Computed properties of Ag2CdO4 (I41/a)

The starting structure is a guess, made by putting other elements into another crystal's structure, and relaxing or resizing it with learned potentials.

Our DFT code relaxed the cell in r2SCAN, with our DFT code's soft PAW datasets, plane waves to 500 eV, Gaussian smearing of 0.02 eV. That geometry also served for G0W0@r2SCAN (VASP).

Computing times, on virtual CPUs of a shared AMD EPYC server
Method | k-points | One run
r2SCAN (our DFT code) | 6×6×6 | 75 s on 1 CPU
r2SCAN+D3(BJ)-ATM (our DFT code) | 6×6×6 | 55 s on 2 CPUs
HSE06 (our DFT code) | 3×3×3 | 56 s on 1 CPU
HISS (our DFT code) | 3×3×3 | 67 s on 1 CPU
G0W0@r2SCAN (VASP) | 3×3×3 | not given
evGW@r2SCAN (VASP) | 2×2×2 | not given
One run is the wall time to compute the 14-atom cell from scratch, at fixed geometry with those k-points, plus any analysis of its bands, orbitals and charges, which differs between methods.

The G0W0@r2SCAN gap is rough, as its basis and k-mesh aren't fully converged. For the thermal conductivity, force constants were fitted to randomly displaced supercells, with k-meshes of their own, for the phonons' Boltzmann equation with three-phonon, four-phonon and isotope scattering. The crystal is perfect, ordered and at its 0 K volume, and conduction and scattering by electrons are left out. With r2SCAN or PBEsol, half of about 90 measured crystals came within a fifth and nine in ten within a factor of 2, not counting the softest and most anharmonic, for which no value is given. Heat that tunnels between modes is added, by Wigner's formula. A learned potential lacks long-range dipole forces, and is typically 10 to 25% from DFT.

The crystal is tetragonal, I41/a (No. 88, origin choice 1), with a = 5.874 Å, c = 10.033 Å. Its sites are O 16f (0.300, 0.346, 0.1995); Ag 8c (0, 1/4, 0.1250); Cd 4b (0, 0, 1/2).

Property | Method and value
Band gap (eV) | r2SCAN gives 1.11, G0W0@r2SCAN gives 1.82
Formation energy (eV/atom) | r2SCAN gives −0.468
Volume per atom (Å³) | r2SCAN gives 12.36
Mean lattice thermal conductivity at 300 K (W/(m K)) | r2SCAN gives 6.54

In r2SCAN the valence edge is mainly O p; the conduction edge is mainly O p and Ag d. evGW@r2SCAN tends to overestimate gaps. The self-consistent evGW@r2SCAN in the program VASP gives a band gap of 2.14 eV. The hybrid HISS in our DFT code disagrees on the band gap, giving 2.77 eV. N12 in the program VASP disagrees on the formation energy, giving −0.263 eV/atom.

At 0 K, r2SCAN finds no imaginary vibration at the zone centre.